Relaxed structures from a DFT study of Al substituting for Ni at the coincidence interface of NiAl(110) with Si-terminated 3C-SiC(111)

They can include metastable forms and reference structures, such as a clean host or a free molecule. Learned potentials proposed many of the starting structures, and made any amorphous part.

A periodic cell (64 Al and 64 Ni atoms), relaxed in r2SCAN:
128
Lattice="11.455 0 0 0 11.455 0 0 0 11.455" pbc="T T T"
Ni 0 -0.001 0
Ni 2.864 0 0.001
Ni 5.727 0 0.001
Ni 8.591 0 0.001
Ni 0 2.864 0
Ni 2.863 2.864 0.001
Ni 5.727 2.864 0.001
Ni 8.591 2.864 0
Ni -0.001 5.728 0
Ni 2.863 5.728 0.001
Ni 5.728 5.728 0
Ni 8.591 5.728 0
Ni -0.001 8.591 0
Ni 2.863 8.591 0.001
Ni 5.728 8.591 0
Ni 8.591 8.592 0.001
Al 1.431 1.431 1.432
Al 4.295 1.432 1.432
Al 7.159 1.432 1.433
Al 10.023 1.432 1.432
Al 1.431 4.296 1.432
Al 4.295 4.296 1.432
Al 7.159 4.295 1.433
Al 10.023 4.296 1.432
Al 1.431 7.16 1.433
Al 4.296 7.159 1.432
Al 7.16 7.16 1.432
Al 10.023 7.16 1.433
Al 1.431 10.023 1.432
Al 4.296 10.023 1.432
Al 7.159 10.023 1.432
Al 10.023 10.023 1.433
Ni -0.001 0 2.865
Ni 2.864 0 2.864
Ni 5.727 0 2.864
Ni 8.591 0 2.864
Ni 0 2.864 2.864
Ni 2.863 2.864 2.864
Ni 5.727 2.864 2.865
Ni 8.592 2.864 2.864
Ni 0 5.727 2.865
Ni 2.863 5.728 2.863
Ni 5.728 5.728 2.864
Ni 8.591 5.727 2.864
Ni 0 8.592 2.865
Ni 2.864 8.591 2.864
Ni 5.728 8.591 2.864
Ni 8.59 8.591 2.865
Al 1.432 1.432 4.296
Al 4.295 1.432 4.296
Al 7.159 1.432 4.296
Al 10.023 1.432 4.296
Al 1.432 4.296 4.296
Al 4.295 4.296 4.296
Al 7.159 4.296 4.296
Al 10.023 4.296 4.296
Al 1.432 7.159 4.296
Al 4.295 7.159 4.296
Al 7.159 7.159 4.296
Al 10.023 7.16 4.296
Al 1.432 10.023 4.296
Al 4.295 10.023 4.296
Al 7.159 10.023 4.296
Al 10.023 10.023 4.296
Ni 0 0 5.728
Ni 2.864 0 5.727
Ni 5.727 0 5.728
Ni 8.59 0 5.728
Ni 0 2.864 5.728
Ni 2.863 2.864 5.728
Ni 5.727 2.865 5.728
Ni 8.591 2.864 5.728
Ni 0 5.728 5.728
Ni 2.864 5.728 5.728
Ni 5.727 5.728 5.728
Ni 8.591 5.728 5.728
Ni 0 8.591 5.728
Ni 2.863 8.591 5.728
Ni 5.727 8.591 5.728
Ni 8.591 8.592 5.728
Al 1.432 1.432 7.16
Al 4.295 1.432 7.16
Al 7.159 1.432 7.16
Al 10.023 1.432 7.16
Al 1.432 4.296 7.16
Al 4.295 4.296 7.16
Al 7.159 4.295 7.16
Al 10.023 4.295 7.16
Al 1.432 7.159 7.16
Al 4.295 7.159 7.16
Al 7.159 7.159 7.16
Al 10.023 7.16 7.16
Al 1.432 10.023 7.16
Al 4.295 10.023 7.16
Al 7.159 10.023 7.16
Al 10.023 10.023 7.16
Ni -0.001 0 8.591
Ni 2.864 0 8.592
Ni 5.727 0 8.592
Ni 8.591 0 8.592
Ni -0.001 2.863 8.592
Ni 2.864 2.864 8.591
Ni 5.727 2.864 8.592
Ni 8.591 2.863 8.592
Ni -0.001 5.728 8.592
Ni 2.864 5.728 8.592
Ni 5.728 5.727 8.592
Ni 8.591 5.727 8.592
Ni -0.001 8.591 8.591
Ni 2.863 8.591 8.592
Ni 5.728 8.591 8.592
Ni 8.591 8.592 8.591
Al 1.432 1.432 10.024
Al 4.295 1.432 10.024
Al 7.159 1.432 10.024
Al 10.023 1.432 10.024
Al 1.431 4.296 10.024
Al 4.295 4.296 10.024
Al 7.159 4.295 10.024
Al 10.023 4.296 10.024
Al 1.431 7.159 10.024
Al 4.295 7.159 10.024
Al 7.16 7.16 10.024
Al 10.023 7.16 10.024
Al 1.432 10.023 10.024
Al 4.295 10.023 10.024
Al 7.159 10.024 10.024
Al 10.023 10.023 10.024

A periodic cell (65 Al and 63 Ni atoms), relaxed in r2SCAN:
128
Lattice="11.455 0 0 0 11.455 0 0 0 11.455" pbc="T T T"
Ni 11.447 2.795 0.004
Ni 2.867 2.872 0.004
Ni 5.719 2.857 0.004
Ni 8.571 2.872 0.004
Ni 2.852 5.724 0.004
Ni 5.719 5.724 0.004
Ni 8.586 5.724 0.005
Ni 11.447 5.724 0.004
Ni 2.867 8.576 0.004
Ni 5.719 8.591 0.004
Ni 8.571 8.576 0.004
Ni 11.446 8.655 0.004
Ni 2.788 11.452 0.004
Ni 5.719 11.452 0.004
Ni 8.65 11.451 0.005
Al 11.446 11.452 0.004
Al 4.291 1.427 1.435
Al 7.147 1.427 1.435
Al 1.422 4.296 1.435
Al 4.291 4.297 1.436
Al 7.146 4.296 1.436
Al 10.016 4.296 1.435
Al 1.422 7.152 1.435
Al 4.291 7.152 1.435
Al 7.147 7.152 1.436
Al 10.016 7.152 1.435
Al 4.291 10.021 1.435
Al 7.147 10.021 1.435
Al 1.491 1.496 1.505
Al 9.947 1.497 1.505
Al 1.492 9.952 1.505
Al 9.946 9.951 1.505
Ni 11.446 11.452 2.802
Ni 2.885 2.89 2.898
Ni 5.719 2.864 2.872
Ni 8.553 2.89 2.898
Ni 11.447 2.873 2.88
Ni 2.859 5.724 2.872
Ni 5.719 5.724 2.866
Ni 8.579 5.724 2.872
Ni 11.446 5.724 2.865
Ni 2.885 8.558 2.898
Ni 5.719 8.584 2.872
Ni 8.552 8.558 2.899
Ni 11.447 8.576 2.881
Ni 2.867 11.452 2.881
Ni 5.719 11.452 2.865
Ni 8.571 11.452 2.88
Al 1.422 1.428 4.304
Al 4.292 1.428 4.304
Al 7.146 1.428 4.304
Al 10.016 1.427 4.304
Al 1.423 4.297 4.304
Al 4.295 4.3 4.308
Al 7.143 4.301 4.308
Al 10.015 4.297 4.304
Al 4.295 7.148 4.308
Al 7.143 7.148 4.308
Al 1.423 7.152 4.304
Al 10.015 7.152 4.305
Al 1.422 10.021 4.304
Al 4.292 10.02 4.304
Al 7.146 10.02 4.304
Al 10.016 10.021 4.304
Ni 2.86 2.864 5.732
Ni 5.719 2.859 5.732
Ni 8.579 2.864 5.732
Ni 11.446 2.858 5.732
Ni 2.854 5.724 5.732
Ni 5.719 5.724 5.732
Ni 8.584 5.724 5.732
Ni 11.447 5.724 5.732
Ni 2.859 8.584 5.732
Ni 5.719 8.589 5.732
Ni 8.578 8.584 5.732
Ni 11.447 8.591 5.732
Ni 2.853 11.452 5.731
Ni 5.719 11.452 5.732
Ni 8.585 11.451 5.732
Ni 11.446 11.452 5.732
Al 1.422 1.428 7.159
Al 4.292 1.428 7.159
Al 7.146 1.428 7.159
Al 10.016 1.427 7.159
Al 1.423 4.296 7.159
Al 4.295 4.3 7.155
Al 7.143 4.301 7.155
Al 10.015 4.297 7.159
Al 4.295 7.148 7.155
Al 7.143 7.148 7.155
Al 1.423 7.152 7.159
Al 10.015 7.152 7.159
Al 1.422 10.021 7.159
Al 4.292 10.021 7.159
Al 7.146 10.02 7.159
Al 10.016 10.021 7.159
Ni 2.885 2.89 8.565
Ni 5.719 2.864 8.592
Ni 8.553 2.89 8.566
Ni 11.446 2.872 8.583
Ni 2.859 5.724 8.591
Ni 5.719 5.724 8.597
Ni 8.579 5.724 8.591
Ni 11.447 5.724 8.599
Ni 2.885 8.558 8.565
Ni 5.719 8.584 8.591
Ni 8.553 8.558 8.565
Ni 11.446 8.575 8.583
Ni 2.867 11.452 8.583
Ni 5.719 11.452 8.599
Ni 8.571 11.451 8.583
Ni 11.447 11.452 8.661
Al 4.291 1.427 10.029
Al 7.147 1.427 10.029
Al 1.492 1.497 9.959
Al 9.947 1.497 9.959
Al 1.422 4.296 10.028
Al 4.291 4.297 10.028
Al 7.147 4.297 10.028
Al 10.016 4.296 10.028
Al 1.422 7.152 10.028
Al 4.292 7.152 10.028
Al 7.147 7.152 10.028
Al 10.016 7.152 10.028
Al 1.491 9.951 9.958
Al 4.291 10.021 10.029
Al 7.147 10.021 10.029
Al 9.946 9.952 9.959

A periodic cell (61 Al, 56 C, 59 Ni and 56 Si atoms), relaxed in r2SCAN with the first 48 atoms held:
232
Lattice="0 8.0993 0 -14.3177 0 0 -0.8607 0.5559 22.5271" pbc="T T T"
Ni -14.124 4.299 0.047
Ni -2.781 4.528 0.047
Al -9.763 6.338 0.011
Al -7.002 6.496 0.005
Ni -11.021 0.296 0.065
Ni -5.818 0.423 0.099
Ni -11.247 4.211 0.06
Ni -5.642 4.622 0.052
Ni -8.423 0.362 0.175
Si -0.983 2.911 19.941
Si -4.018 3.498 19.939
Si -2.995 0.574 19.981
Si -6.059 1.154 20.046
Si -12.248 2.318 19.992
Si -7.07 4.089 19.998
Si -10.185 4.643 19.998
Si -13.252 5.197 19.985
Si -1.98 5.768 19.963
Si -5.034 6.35 19.972
Si -8.126 6.944 19.963
Si -11.228 7.547 19.997
Si -14.271 8.115 19.969
Si -9.154 1.729 20.083
C -5.705 2.917 20.533
C -12.92 6.954 20.512
C -13.958 1.771 20.632
C -2.678 2.324 20.575
C -11.867 4.051 20.627
C -14.94 4.632 20.563
C -3.672 5.217 20.558
C -6.752 5.821 20.614
C -9.829 6.373 20.64
C -1.64 7.537 20.566
C -7.776 0.564 20.729
C -10.888 1.192 20.685
C -8.787 3.513 20.653
C -4.682 8.102 20.661
Ni -14.864 0.825 22.399
Ni -3.714 1.017 22.411
Al -13.605 2.851 22.443
Al -10.721 2.905 22.385
Al -2.242 3.004 22.447
Ni -9.293 4.966 22.406
Al -13.447 6.874 22.447
Al -7.948 3.015 22.503
Al -5.167 3.062 22.468
Al -2.092 6.977 22.46
Al -5.022 7.127 22.519
Al -1.279 0.377 1.836
Al -12.688 0.33 1.903
Al -4.18 0.422 1.938
Ni -14.179 2.369 1.929
Ni -2.778 2.425 1.883
Ni -5.647 2.451 1.937
Ni -14.104 6.425 1.857
Ni -11.236 6.397 1.923
Ni -2.696 6.468 1.933
Ni -11.268 2.328 1.975
Ni -8.468 2.386 1.972
Al -12.7 4.377 1.979
Al -9.838 4.387 1.988
Al -7.047 4.442 1.99
Al -1.28 4.422 1.96
Al -4.179 4.463 1.989
Ni -8.419 6.459 2.027
Ni -5.602 6.505 2.02
Al -9.842 0.35 2.089
Al -7.038 0.403 2.104
Ni -14.162 0.387 3.873
Ni -2.703 0.361 3.891
Al -1.305 2.395 3.947
Al -1.245 6.457 3.933
Ni -11.312 0.389 4.008
Ni -5.572 0.365 4.01
Al -12.733 2.39 3.975
Al -9.859 2.403 4.042
Al -7.005 2.415 4.045
Al -4.16 2.407 3.982
Ni -14.151 4.409 3.979
Ni -11.293 4.402 3.998
Ni -8.44 4.427 4.011
Ni -5.596 4.45 3.988
Ni -2.712 4.443 3.983
Al -12.717 6.445 3.96
Al -9.876 6.436 4.034
Al -4.139 6.462 3.977
Ni -8.438 0.376 4.102
Al -7.018 6.449 4.054
Al -1.268 0.385 5.922
Al -12.764 0.388 5.988
Al -9.888 0.389 6.05
Al -4.116 0.382 5.967
Ni -14.173 2.418 5.986
Ni -11.316 2.411 6.042
Ni -2.727 2.43 6.016
Al -12.736 4.443 6.024
Al -4.163 4.417 5.986
Al -1.259 4.43 5.971
Ni -14.146 6.448 5.977
Ni -5.563 6.448 6.028
Ni -2.708 6.437 5.966
Ni -11.31 6.475 6.033
Al -6.971 0.382 6.057
Ni -8.423 2.381 6.091
Ni -5.55 2.386 6.09
Al -9.871 4.434 6.054
Al -7.009 4.414 6.054
Ni -8.447 6.473 6.076
Ni -2.689 0.309 7.926
Ni -2.712 4.456 7.936
Al -1.268 6.465 7.932
Ni -5.486 0.328 8.031
Ni -14.208 0.446 8.024
Ni -8.41 0.385 8.03
Ni -11.328 0.454 8.017
Al -12.778 2.447 8.017
Al -1.312 2.408 7.977
Al -4.093 6.425 8.022
Al -12.737 6.498 8.024
Al -9.875 2.432 8.085
Al -6.962 2.393 8.141
Al -4.087 2.371 8.147
Ni -11.334 4.448 8.084
Ni -8.439 4.431 8.105
Ni -5.533 4.408 8.062
Ni -14.209 4.459 8.11
Al -6.975 6.439 8.057
Al -9.894 6.477 8.09
Al -6.954 0.348 10.046
Al -4.083 0.299 10.03
Al -9.86 0.39 10.039
Al -12.741 0.488 10.003
Al -1.383 0.507 9.976
Ni -14.265 2.463 10.037
Al -1.466 4.223 9.981
Al -4.132 4.398 10.021
Ni -5.456 6.418 10.021
Ni -8.375 6.549 10.049
Ni -8.519 2.334 10.121
Ni -11.418 2.425 10.053
Al -12.699 4.412 10.073
Al -7 4.449 10.056
Al -9.882 4.504 10.069
Ni -2.492 6.34 10.058
Ni -11.368 6.64 10.12
Ni -5.519 2.282 10.264
Al -14.233 6.456 10.277
Ni -2.81 2.304 10.902
Si -12.185 2.282 12.33
Si -5.141 6.338 12.328
Si -6.091 1.158 12.429
Si -9.141 1.724 12.384
Si -0.951 2.857 12.384
Si -2.067 5.78 12.359
Si -8.175 6.883 12.367
Si -11.216 7.421 12.394
Si -3.038 0.536 12.492
Si -4.115 3.435 12.498
Si -7.159 4.014 12.494
Si -10.192 4.609 12.498
Si -13.274 5.182 12.492
Si -14.267 8.033 12.474
C -7.796 0.544 13.042
C -10.854 1.104 13.02
C -13.909 1.701 13.018
C -0.681 4.609 13.034
C -3.752 5.197 13.033
C -2.685 2.298 13.063
C -5.787 2.872 13.129
C -8.843 3.436 13.125
C -11.903 4.013 13.079
C -6.801 5.769 13.081
C -9.848 6.34 13.119
C -12.909 6.907 13.121
C -1.667 7.494 13.072
C -4.745 8.069 13.05
Si -7.801 0.556 14.948
Si -10.862 1.129 14.933
Si -13.929 1.714 14.936
Si -0.66 4.61 14.939
Si -3.73 5.195 14.938
Si -4.742 8.075 14.95
Si -2.692 2.3 14.964
Si -5.773 2.872 15.007
Si -8.832 3.445 14.999
Si -11.896 4.024 14.972
Si -6.788 5.773 14.959
Si -9.843 6.349 14.982
Si -12.907 6.917 14.989
Si -1.667 7.496 14.964
C -12.564 0.569 15.574
C -1.321 1.148 15.553
C -4.392 1.718 15.579
C -7.466 2.29 15.62
C -10.533 2.866 15.602
C -13.605 3.456 15.56
C -2.356 4.045 15.551
C -5.419 4.625 15.583
C -8.48 5.195 15.603
C -11.542 5.767 15.602
C -14.617 6.347 15.575
C -3.37 6.932 15.565
C -6.436 7.513 15.581
C -9.498 8.096 15.592
Si -1.324 1.154 17.45
Si -2.345 4.054 17.443
Si -12.57 0.576 17.468
Si -4.39 1.726 17.476
Si -7.455 2.301 17.515
Si -10.524 2.879 17.501
Si -13.598 3.469 17.455
Si -5.409 4.629 17.468
Si -8.473 5.197 17.482
Si -11.543 5.773 17.486
Si -14.611 6.356 17.467
Si -3.362 6.939 17.46
Si -6.427 7.522 17.472
Si -9.498 8.106 17.484
C -3.021 0.581 18.082
C -6.089 1.146 18.129
C -12.235 2.315 18.103
C -0.982 2.897 18.056
C -4.035 3.477 18.053
C -7.106 4.056 18.103
C -10.171 4.625 18.11
C -13.241 5.198 18.08
C -1.993 5.792 18.064
C -5.061 6.377 18.083
C -8.131 6.952 18.093
C -11.192 7.529 18.103
C -14.275 8.115 18.071
C -9.157 1.733 18.164

A periodic cell (61 Al, 56 C, 59 Ni and 56 Si atoms), relaxed in r2SCAN with the first 48 atoms held:
232
Lattice="0 8.0993 0 -14.3177 0 0 -0.8607 0.5559 22.5271" pbc="T T T"
Ni -14.124 4.299 0.047
Ni -2.781 4.528 0.047
Al -9.763 6.338 0.011
Al -7.002 6.496 0.005
Ni -11.021 0.296 0.065
Ni -5.818 0.423 0.099
Ni -11.247 4.211 0.06
Ni -5.642 4.622 0.052
Ni -8.423 0.362 0.175
Si -0.983 2.911 19.941
Si -4.018 3.498 19.939
Si -2.995 0.574 19.981
Si -6.059 1.154 20.046
Si -12.248 2.318 19.992
Si -7.07 4.089 19.998
Si -10.185 4.643 19.998
Si -13.252 5.197 19.985
Si -1.98 5.768 19.963
Si -5.034 6.35 19.972
Si -8.126 6.944 19.963
Si -11.228 7.547 19.997
Si -14.271 8.115 19.969
Si -9.154 1.729 20.083
C -5.705 2.917 20.533
C -12.92 6.954 20.512
C -13.958 1.771 20.632
C -2.678 2.324 20.575
C -11.867 4.051 20.627
C -14.94 4.632 20.563
C -3.672 5.217 20.558
C -6.752 5.821 20.614
C -9.829 6.373 20.64
C -1.64 7.537 20.566
C -7.776 0.564 20.729
C -10.888 1.192 20.685
C -8.787 3.513 20.653
C -4.682 8.102 20.661
Ni -14.864 0.825 22.399
Ni -3.714 1.017 22.411
Al -13.605 2.851 22.443
Al -10.721 2.905 22.385
Al -2.242 3.004 22.447
Ni -9.293 4.966 22.406
Al -13.447 6.874 22.447
Al -7.948 3.015 22.503
Al -5.167 3.062 22.468
Al -2.092 6.977 22.46
Al -5.022 7.127 22.519
Al -1.279 0.374 1.838
Al -12.689 0.326 1.904
Al -4.181 0.419 1.943
Ni -14.179 2.367 1.923
Ni -2.779 2.423 1.881
Ni -5.645 2.451 1.936
Ni -14.105 6.419 1.863
Ni -11.237 6.394 1.93
Ni -2.698 6.465 1.938
Ni -11.268 2.326 1.968
Ni -8.465 2.384 1.968
Al -12.699 4.376 1.974
Al -9.834 4.386 1.985
Al -7.044 4.442 1.994
Al -1.285 4.421 1.957
Al -4.178 4.461 1.992
Ni -8.416 6.457 2.034
Ni -5.598 6.502 2.031
Al -9.84 0.345 2.091
Al -7.033 0.399 2.111
Ni -14.164 0.39 3.876
Ni -2.704 0.36 3.896
Al -1.304 2.391 3.937
Al -1.244 6.456 3.941
Ni -11.315 0.386 4.007
Ni -5.562 0.353 4.032
Al -12.734 2.387 3.967
Al -9.862 2.398 4.028
Al -7.003 2.407 4.042
Al -4.154 2.4 3.987
Ni -14.152 4.408 3.962
Ni -11.293 4.401 3.985
Ni -8.439 4.422 4.009
Ni -5.588 4.437 3.996
Ni -2.713 4.439 3.987
Al -12.72 6.444 3.969
Al -9.88 6.434 4.045
Al -4.13 6.456 3.999
Ni -8.437 0.369 4.111
Al -7.014 6.442 4.066
Al -1.26 0.374 5.925
Al -12.765 0.378 5.983
Al -4.107 0.373 6.002
Ni -14.179 2.415 5.969
Ni -11.319 2.402 6.02
Ni -2.691 2.419 6.011
Al -12.73 4.434 6.002
Al -9.877 4.43 6.046
Al -4.149 4.413 6.005
Al -1.263 4.425 5.961
Ni -14.152 6.434 6.009
Ni -2.673 6.431 5.995
Al -9.897 0.377 6.054
Al -6.968 0.377 6.071
Ni -8.448 2.373 6.062
Ni -5.543 2.382 6.074
Al -7.005 4.413 6.059
Ni -5.559 6.444 6.055
Ni -11.329 6.468 6.063
Ni -8.449 6.47 6.09
Ni -2.629 0.289 7.946
Ni -14.192 0.438 7.989
Ni -11.349 0.439 8.022
Ni -8.429 0.374 8.047
Al -12.788 2.427 8.007
Al -1.309 2.394 8.039
Ni -14.2 4.405 7.994
Ni -2.671 4.447 7.964
Al -4.081 6.431 8.007
Al -1.201 6.447 8.042
Ni -5.513 0.368 8.12
Al -9.898 2.419 8.077
Al -7.013 2.401 8.059
Al -4.049 2.367 8.072
Ni -11.349 4.428 8.068
Ni -8.462 4.427 8.095
Ni -5.521 4.401 8.106
Al -6.987 6.439 8.065
Al -12.761 6.48 8.093
Al -9.918 6.467 8.092
Al -12.775 0.421 10.01
Al -1.26 0.388 10.009
Ni -11.486 2.423 10.034
Al -1.283 4.39 10.017
Al -12.781 4.476 10.016
Al -4.03 4.5 10.023
Ni -5.442 6.434 10.03
Al -3.978 8.327 9.991
Al -7.019 0.256 10.098
Al -9.908 0.416 10.054
Ni -8.472 2.302 10.093
Ni -14.277 2.465 10.072
Al -9.921 4.447 10.054
Al -7.065 4.548 10.053
Ni -2.53 6.358 10.062
Ni -8.464 6.532 10.07
Ni -11.329 6.608 10.168
Al -5.572 2.374 10.34
Ni -14.11 6.518 10.313
Ni -2.949 2.323 10.772
Si -12.202 2.291 12.316
Si -2.057 5.795 12.339
Si -5.136 6.334 12.337
Si -9.142 1.727 12.381
Si -0.939 2.857 12.356
Si -13.301 5.235 12.427
Si -8.19 6.872 12.384
Si -11.213 7.436 12.413
Si -14.271 8.003 12.417
Si -3.047 0.55 12.473
Si -6.122 1.092 12.519
Si -4.069 3.453 12.52
Si -7.155 4.023 12.491
Si -10.212 4.617 12.489
C -10.855 1.121 13.017
C -13.913 1.685 13.001
C -11.929 4.033 13.05
C -0.683 4.616 13.019
C -3.744 5.207 13.042
C -7.824 0.532 13.075
C -2.667 2.301 13.054
C -5.775 2.86 13.094
C -8.842 3.445 13.11
C -6.799 5.769 13.088
C -9.855 6.339 13.13
C -12.904 6.923 13.126
C -1.676 7.505 13.062
C -4.739 8.059 13.072
Si -10.866 1.137 14.932
Si -13.93 1.712 14.919
Si -11.908 4.032 14.949
Si -0.66 4.612 14.923
Si -3.725 5.199 14.942
Si -7.814 0.552 14.97
Si -2.684 2.301 14.962
Si -5.77 2.871 14.998
Si -8.836 3.45 14.991
Si -6.79 5.773 14.965
Si -9.85 6.348 14.991
Si -12.909 6.923 14.986
Si -1.668 7.501 14.953
Si -4.737 8.071 14.966
C -13.609 3.456 15.55
C -2.354 4.046 15.55
C -12.565 0.574 15.574
C -1.319 1.148 15.552
C -4.39 1.72 15.575
C -7.467 2.294 15.612
C -10.538 2.876 15.591
C -5.419 4.622 15.578
C -8.481 5.196 15.605
C -11.548 5.768 15.601
C -14.619 6.35 15.568
C -3.367 6.932 15.572
C -6.437 7.513 15.588
C -9.507 8.097 15.601
Si -1.323 1.155 17.447
Si -13.6 3.469 17.447
Si -2.343 4.054 17.441
Si -12.571 0.579 17.466
Si -4.389 1.728 17.476
Si -7.455 2.304 17.514
Si -10.527 2.884 17.494
Si -5.408 4.627 17.468
Si -8.475 5.197 17.484
Si -11.547 5.773 17.484
Si -14.612 6.357 17.462
Si -3.359 6.939 17.463
Si -6.428 7.522 17.477
Si -9.504 8.107 17.489
C -3.021 0.582 18.081
C -6.089 1.147 18.127
C -12.236 2.318 18.101
C -0.982 2.897 18.054
C -4.034 3.478 18.052
C -7.107 4.057 18.102
C -10.172 4.627 18.11
C -13.244 5.198 18.078
C -1.992 5.791 18.064
C -5.061 6.376 18.083
C -8.133 6.953 18.094
C -11.196 7.529 18.105
C -14.275 8.116 18.07
C -9.158 1.736 18.16

A periodic cell (61 Al, 56 C, 59 Ni and 56 Si atoms), relaxed in r2SCAN with the first 48 atoms held:
232
Lattice="0 8.0993 0 -14.3177 0 0 -0.8607 0.5559 22.5271" pbc="T T T"
Ni -14.124 4.299 0.047
Ni -2.781 4.528 0.047
Al -9.763 6.338 0.011
Al -7.002 6.496 0.005
Ni -11.021 0.296 0.065
Ni -5.818 0.423 0.099
Ni -11.247 4.211 0.06
Ni -5.642 4.622 0.052
Ni -8.423 0.362 0.175
Si -0.983 2.911 19.941
Si -4.018 3.498 19.939
Si -2.995 0.574 19.981
Si -6.059 1.154 20.046
Si -12.248 2.318 19.992
Si -7.07 4.089 19.998
Si -10.185 4.643 19.998
Si -13.252 5.197 19.985
Si -1.98 5.768 19.963
Si -5.034 6.35 19.972
Si -8.126 6.944 19.963
Si -11.228 7.547 19.997
Si -14.271 8.115 19.969
Si -9.154 1.729 20.083
C -5.705 2.917 20.533
C -12.92 6.954 20.512
C -13.958 1.771 20.632
C -2.678 2.324 20.575
C -11.867 4.051 20.627
C -14.94 4.632 20.563
C -3.672 5.217 20.558
C -6.752 5.821 20.614
C -9.829 6.373 20.64
C -1.64 7.537 20.566
C -7.776 0.564 20.729
C -10.888 1.192 20.685
C -8.787 3.513 20.653
C -4.682 8.102 20.661
Ni -14.864 0.825 22.399
Ni -3.714 1.017 22.411
Al -13.605 2.851 22.443
Al -10.721 2.905 22.385
Al -2.242 3.004 22.447
Ni -9.293 4.966 22.406
Al -13.447 6.874 22.447
Al -7.948 3.015 22.503
Al -5.167 3.062 22.468
Al -2.092 6.977 22.46
Al -5.022 7.127 22.519
Al -1.279 0.363 1.838
Al -12.692 0.316 1.906
Al -4.183 0.409 1.941
Ni -14.182 2.357 1.925
Ni -5.648 2.44 1.935
Ni -2.78 2.41 1.881
Ni -14.108 6.411 1.863
Ni -11.241 6.381 1.929
Ni -2.699 6.455 1.944
Ni -11.268 2.315 1.969
Ni -8.468 2.371 1.972
Al -12.704 4.363 1.979
Al -9.836 4.374 1.985
Al -7.045 4.429 1.994
Al -4.181 4.448 1.992
Al -1.285 4.41 1.961
Ni -8.418 6.444 2.029
Ni -5.597 6.493 2.031
Al -9.843 0.33 2.089
Al -7.035 0.385 2.11
Ni -2.708 0.338 3.892
Ni -14.171 0.363 3.884
Al -1.307 2.363 3.941
Al -1.252 6.426 3.949
Ni -5.566 0.326 4.031
Ni -11.316 0.358 4.005
Al -12.738 2.358 3.968
Al -9.862 2.369 4.036
Al -7.011 2.381 4.039
Al -4.165 2.374 3.98
Ni -14.161 4.379 3.978
Ni -11.295 4.369 3.988
Ni -8.447 4.394 4.008
Ni -5.589 4.415 4
Ni -2.718 4.405 3.99
Al -12.722 6.414 3.969
Al -9.886 6.404 4.044
Al -4.131 6.428 4.001
Ni -8.446 0.339 4.105
Al -7.022 6.413 4.06
Al -1.278 0.324 5.941
Al -12.765 0.33 5.979
Al -4.106 0.325 5.999
Ni -14.18 2.366 5.974
Ni -11.322 2.358 6.023
Ni -2.721 2.366 5.996
Al -12.73 4.386 6.002
Al -9.878 4.386 6.05
Al -4.149 4.363 6.02
Al -1.286 4.375 5.98
Ni -14.156 6.38 5.999
Ni -5.565 6.393 6.039
Ni -2.691 6.385 6.006
Al -9.901 0.333 6.053
Al -6.983 0.328 6.062
Ni -8.433 2.33 6.08
Ni -5.566 2.329 6.063
Al -7.017 4.366 6.052
Ni -11.331 6.419 6.072
Ni -8.457 6.425 6.084
Ni -2.666 0.236 8.013
Ni -8.43 0.339 8.037
Ni -5.518 0.267 8.043
Ni -14.177 0.363 7.976
Ni -11.353 0.388 8.021
Al -1.314 2.324 7.978
Al -12.803 2.367 8.031
Ni -14.192 4.343 7.985
Al -4.111 6.359 8.017
Al -1.224 6.385 8.011
Al -6.974 2.335 8.131
Al -4.126 2.31 8.058
Al -9.901 2.365 8.069
Ni -11.352 4.367 8.068
Ni -8.452 4.357 8.103
Ni -5.57 4.358 8.07
Ni -2.69 4.359 8.056
Al -12.756 6.419 8.103
Al -9.906 6.414 8.103
Al -7.009 6.384 8.065
Al -12.754 0.389 10.013
Al -9.89 0.351 10.05
Ni -11.467 2.372 10.042
Al -12.763 4.378 10.023
Al -4.194 4.437 10.033
Al -1.189 4.518 10.014
Ni -5.538 6.378 10.034
Al -1.199 8.265 9.993
Al -6.977 0.326 10.064
Ni -8.547 2.276 10.091
Ni -14.517 2.414 10.145
Al -9.904 4.408 10.056
Al -7.029 4.364 10.065
Ni -2.618 6.302 10.054
Ni -8.4 6.504 10.079
Al -4.104 8.245 10.05
Ni -5.389 2.19 10.227
Ni -11.296 6.548 10.192
Al -2.716 2.305 10.431
Ni -13.99 6.436 10.351
Si -12.177 2.295 12.322
Si -2.067 5.79 12.349
Si -5.146 6.346 12.344
Si -6.083 1.173 12.424
Si -9.134 1.745 12.377
Si -0.911 2.874 12.403
Si -13.293 5.246 12.435
Si -8.167 6.899 12.387
Si -11.199 7.445 12.423
Si -14.255 8.01 12.428
Si -3.033 0.528 12.468
Si -4.111 3.466 12.476
Si -7.16 4.045 12.499
Si -10.203 4.637 12.493
C -7.789 0.563 13.042
C -10.84 1.127 13.025
C -13.893 1.692 13.013
C -2.679 2.31 13.001
C -0.674 4.628 13.037
C -3.75 5.214 13.043
C -5.783 2.892 13.117
C -8.846 3.461 13.118
C -11.921 4.044 13.05
C -6.8 5.788 13.102
C -9.838 6.356 13.133
C -12.891 6.932 13.137
C -1.66 7.5 13.065
C -4.742 8.081 13.051
Si -7.797 0.569 14.949
Si -10.856 1.144 14.937
Si -13.919 1.718 14.928
Si -2.688 2.309 14.94
Si -0.655 4.623 14.936
Si -3.728 5.206 14.94
Si -4.737 8.085 14.949
Si -5.77 2.887 14.998
Si -8.833 3.46 14.994
Si -11.901 4.04 14.953
Si -6.786 5.786 14.971
Si -9.838 6.359 14.993
Si -12.9 6.93 14.996
Si -1.661 7.505 14.955
C -1.318 1.158 15.541
C -2.352 4.052 15.543
C -12.556 0.581 15.581
C -4.387 1.73 15.568
C -7.464 2.305 15.614
C -10.534 2.883 15.596
C -13.602 3.464 15.554
C -5.416 4.635 15.587
C -8.477 5.205 15.61
C -11.539 5.776 15.604
C -14.613 6.358 15.575
C -3.365 6.942 15.564
C -6.431 7.526 15.586
C -9.493 8.108 15.596
Si -1.323 1.161 17.442
Si -2.343 4.057 17.437
Si -12.567 0.583 17.47
Si -4.386 1.733 17.47
Si -7.453 2.309 17.512
Si -10.524 2.888 17.497
Si -13.596 3.474 17.451
Si -5.406 4.634 17.47
Si -8.471 5.202 17.486
Si -11.542 5.778 17.486
Si -14.609 6.362 17.466
Si -3.358 6.944 17.458
Si -6.424 7.53 17.473
Si -9.496 8.113 17.486
C -3.019 0.586 18.079
C -6.086 1.153 18.127
C -12.233 2.322 18.104
C -0.98 2.901 18.053
C -4.033 3.481 18.052
C -7.105 4.062 18.104
C -10.169 4.631 18.112
C -13.24 5.202 18.079
C -1.992 5.795 18.062
C -5.059 6.382 18.084
C -8.128 6.958 18.095
C -11.19 7.533 18.105
C -14.274 8.121 18.07
C -9.155 1.741 18.162
